Relaxed structures: I4/mmm VNi3(112) on Fm-3m Au(111)

2 cells of VNi3(112) on 6 of Au(111), with [1-10] along [1-21]; the film is strained by +2.2% and +0.8% in the plane and −0.8% along its normal. The learned potential PET-MAD placed the film on the substrate, for up to three pairs of terminations. DFT then relaxed up to 6 Å on each side of the interface, with the rest of the substrate held and the rest of the film rigid, and the same atoms of each slab alone.

The interface (30 Au, 36 Ni and 12 V atoms), relaxed in r2SCAN+rVV10:
78
Lattice="0 5.0357 0 -8.722 0 0 0 0 35.84" pbc="T T F"
Au -8.721 1.676 6.995
Au -5.813 1.676 6.995
Au -2.906 1.676 6.995
Au -7.267 4.194 6.995
Au -4.359 4.194 6.995
Au -1.452 4.194 6.995
Au -7.268 2.514 9.423
Au -4.361 2.514 9.423
Au -1.453 2.514 9.423
Au -5.814 5.032 9.423
Au -2.907 5.032 9.423
Au 0 5.032 9.423
Au -7.268 0.839 11.794
Au -4.361 0.839 11.794
Au -1.454 0.839 11.794
Au -5.815 3.357 11.794
Au -2.907 3.357 11.794
Au 0 3.357 11.794
Au -7.263 4.194 14.144
Au -4.372 4.192 14.145
Au -5.791 1.666 14.161
Au -2.907 1.699 14.157
Au -0.013 1.654 14.154
Au -1.433 4.185 14.154
Au -2.901 0.003 16.453
Au -7.263 2.461 16.456
Au -4.347 2.514 16.586
Au -1.444 2.484 16.583
Au -8.711 4.975 16.583
Au -5.806 5.003 16.578
Ni -2.925 2.453 18.824
Ni -5.111 3.716 18.811
Ni -0.741 3.761 18.813
Ni -7.286 5.027 18.822
V -5.078 1.224 18.863
V -0.73 1.213 18.864
Ni -7.3 2.504 18.939
Ni -2.939 4.971 18.937
Ni -8.028 1.211 20.819
Ni -3.665 1.232 20.819
Ni -5.837 2.466 20.841
Ni -1.485 2.483 20.816
V -3.699 3.723 20.789
V -8.055 3.757 20.789
Ni -5.846 4.997 20.815
Ni -1.476 5.011 20.841
Ni -4.417 2.481 22.834
Ni -0.056 2.483 22.824
Ni -6.603 3.74 22.835
Ni -2.242 3.741 22.835
Ni -4.418 4.997 22.824
Ni -0.056 4.999 22.834
V -6.594 1.218 22.854
V -2.232 1.226 22.855
Ni -5.179 1.224 24.83
Ni -0.818 1.224 24.83
Ni -7.366 2.478 24.836
Ni -3.005 2.478 24.836
V -5.187 3.741 24.81
V -0.826 3.741 24.81
Ni -7.365 5.001 24.836
Ni -3.004 5.001 24.836
Ni -5.942 2.491 26.815
Ni -1.581 2.491 26.815
Ni -8.127 3.742 26.843
Ni -3.766 3.742 26.843
Ni -5.941 4.989 26.814
Ni -1.58 4.989 26.814
V -8.106 1.223 26.882
V -3.745 1.223 26.882
V -6.704 3.741 28.725
V -2.343 3.741 28.725
Ni -6.688 1.222 28.823
Ni -2.327 1.222 28.823
Ni -4.495 2.463 28.802
Ni -0.134 2.463 28.802
Ni -4.495 5.02 28.802
Ni -0.134 5.02 28.802

The strained slab of I4/mmm VNi3(112) alone (36 Ni and 12 V atoms), relaxed in r2SCAN+rVV10:
48
Lattice="0 5.0357 0 -8.722 0 0 0 0 23.04" pbc="T T F"
Ni -7.314 2.534 6.543
Ni -2.953 2.534 6.543
Ni -0.739 3.75 6.502
Ni -5.1 3.751 6.502
Ni -7.314 4.966 6.543
Ni -2.953 4.966 6.543
V -5.104 1.232 6.63
V -0.742 1.232 6.63
V -8.069 3.75 8.448
V -3.708 3.75 8.448
Ni -8.032 1.233 8.499
Ni -3.671 1.232 8.499
Ni -5.854 2.493 8.53
Ni -1.493 2.493 8.53
Ni -5.854 5.008 8.53
Ni -1.493 5.007 8.53
V -6.606 1.232 10.543
V -2.245 1.232 10.542
Ni -4.426 2.495 10.514
Ni -0.065 2.495 10.514
Ni -6.62 3.75 10.527
Ni -2.259 3.75 10.527
Ni -4.426 5.005 10.514
Ni -0.065 5.005 10.514
Ni -5.199 1.234 12.514
Ni -0.838 1.234 12.514
Ni -7.385 2.488 12.521
Ni -3.024 2.488 12.521
V -5.207 3.75 12.495
V -0.846 3.75 12.495
Ni -7.385 5.01 12.521
Ni -3.024 5.01 12.521
Ni -5.962 2.5 14.5
Ni -1.601 2.5 14.5
Ni -8.147 3.751 14.528
Ni -3.786 3.751 14.528
Ni -5.961 4.998 14.498
Ni -1.6 4.998 14.498
V -8.125 1.233 14.567
V -3.764 1.233 14.567
V -6.724 3.751 16.41
V -2.363 3.751 16.41
Ni -6.707 1.231 16.507
Ni -2.346 1.231 16.507
Ni -4.514 2.472 16.486
Ni -0.153 2.472 16.486
Ni -4.514 5.029 16.487
Ni -0.153 5.029 16.487
